Relaxed crystal structures

PbO (Pbcm), relaxed in PBE:
{"group": "Pbcm", "cell": {"a": 6.422, "b": 5.814, "c": 4.803}, "sites": [["Pb", "4d", 0.2108, 0.0212, 0.25], ["O", "4d", 0.1241, 0.4029, 0.25]]}

Pb3O2(SeO3) (Cmc21), relaxed in PBE:
{"group": "Cmc2_1", "cell": {"a": 10.63, "b": 12.599, "c": 5.977}, "sites": [["Pb", "4a", 0, 0.0957, 0], ["Pb", "8b", 0.2688, 0.0855, 0.5113], ["Se", "4a", 0.5, 0.1553, -0.0011], ["O", "8b", 0.136, 0.0024, 0.2543], ["O", "8b", 0.3691, 0.0768, 0.9392], ["O", "4a", 0.5, 0.1696, 0.2786]]}

Pb3O2(SeO3) (Cmc21), relaxed in PBE:
{"group": "Cmc2_1", "cell": {"a": 10.784, "b": 11.289, "c": 5.912}, "sites": [["Pb", "4a", 0, 0.1116, 0], ["Pb", "8b", 0.2501, 0.1043, 0.495], ["Se", "4a", 0.5, 0.129, 0.0322], ["O", "8b", 0.134, 0.003, 0.2299], ["O", "8b", 0.3727, 0.0681, 0.893], ["O", "4a", 0.5, 0.2717, -0.0615]]}

Pb2WO5 (I4mm), relaxed in PBE:
{"group": "I4mm", "cell": {"a": 5.909, "c": 9.416}, "sites": [["Pb", "4b", 0, 0.5, 0], ["W", "2a", 0, 0, 0.1855], ["O", "2a", 0, 0, 0.3739], ["O", "8c", 0.2169, 0.2169, 0.1225]]}

Pb2HfO4 (P21/c), relaxed in PBE:
{"group": "P2_1/c", "cell": {"a": 8.841, "b": 5.244, "c": 5.921, "beta": 96.23}, "sites": [["Hf", "2a", 0, 0, 0], ["Pb", "4e", 0.2986, -0.0061, 0.6965], ["O", "4e", 0.2247, 0.1433, 0.027], ["O", "4e", 0.9268, 0.1989, 0.2767]]}

Pb3WO6 (R3), relaxed in PBE:
{"group": "R3", "cell": {"a": 6.107, "c": 15.66}, "sites": [["W", "3a", 0, 0, 0], ["Pb", "3a", "1/3", "2/3", -0.0489], ["Pb", "3a", "2/3", "1/3", 0.125], ["Pb", "3a", "2/3", "1/3", -0.1489], ["O", "9b", 0.2277, 0.2929, 0.0552], ["O", "9b", -0.0336, 0.2352, -0.0908]]}

Pb2O(TeO3) (C2/m), relaxed in PBE:
{"group": "C2/m", "cell": {"a": 13.636, "b": 5.89, "c": 7.377, "beta": 101.05}, "sites": [["Pb", "4i", 0.1333, 0, 0.067], ["Pb", "4i", 0.4855, 0, 0.2505], ["Te", "4i", 0.1941, 0, 0.6125], ["O", "4i", 0.0992, 0, 0.3922], ["O", "8j", 0.1567, 0.2421, 0.7544], ["O", "4g", 0, 0.26, 0]]}

Pb2HfO4 (C2/c), relaxed in PBE:
{"group": "C2/c", "cell": {"a": 16.707, "b": 6.103, "c": 5.561, "beta": 92.07}, "sites": [["Hf", "4e", 0, 0.1606, 0.25], ["Pb", "8f", 0.1458, 0.6854, 0.2475], ["O", "8f", 0.0847, 0.3787, 0.3859], ["O", "8f", 0.064, 0.0981, 0.939]]}

Pb3WO6 (Cmc21), relaxed in PBE:
{"group": "Cmc2_1", "cell": {"a": 11.108, "b": 12.398, "c": 5.994}, "sites": [["Pb", "4a", 0, 0.1024, 0], ["Pb", "8b", 0.2465, 0.0907, 0.4885], ["W", "4a", 0.5, 0.1421, 0.0231], ["O", "8b", 0.1325, 0.0035, 0.2309], ["O", "8b", 0.3641, 0.0715, 0.9407], ["O", "4a", 0.5, 0.2746, 0.9066], ["O", "4a", 0.5, 0.1568, 0.3169]]}

Pb3WO6 (P21/m), relaxed in PBE:
{"group": "P2_1/m", "cell": {"a": 11.269, "b": 6.11, "c": 7.657, "beta": 128.47}, "sites": [["Pb", "2e", 0.1065, 0.25, 0.2111], ["Pb", "2e", 0.317, 0.75, 0.1524], ["Pb", "2e", 0.8494, 0.75, 0.2136], ["W", "2e", 0.613, 0.25, 0.2956], ["O", "4f", 0.1285, 0.0086, -0.0147], ["O", "4f", 0.6563, 0.0181, 0.466], ["O", "2e", 0.7299, 0.25, 0.2081], ["O", "2e", 0.4134, 0.25, 0.0594]]}

Pb3O2(TeO3) (Cmc21), relaxed in PBE:
{"group": "Cmc2_1", "cell": {"a": 11.166, "b": 11.488, "c": 5.974}, "sites": [["Pb", "4a", 0, 0.1133, 0], ["Pb", "8b", 0.2423, 0.1014, 0.4757], ["Te", "4a", 0.5, 0.1258, 0.0139], ["O", "8b", 0.1325, 0.0061, 0.2056], ["O", "8b", 0.3692, 0.0568, 0.8581], ["O", "4a", 0.5, 0.2753, 0.8864]]}
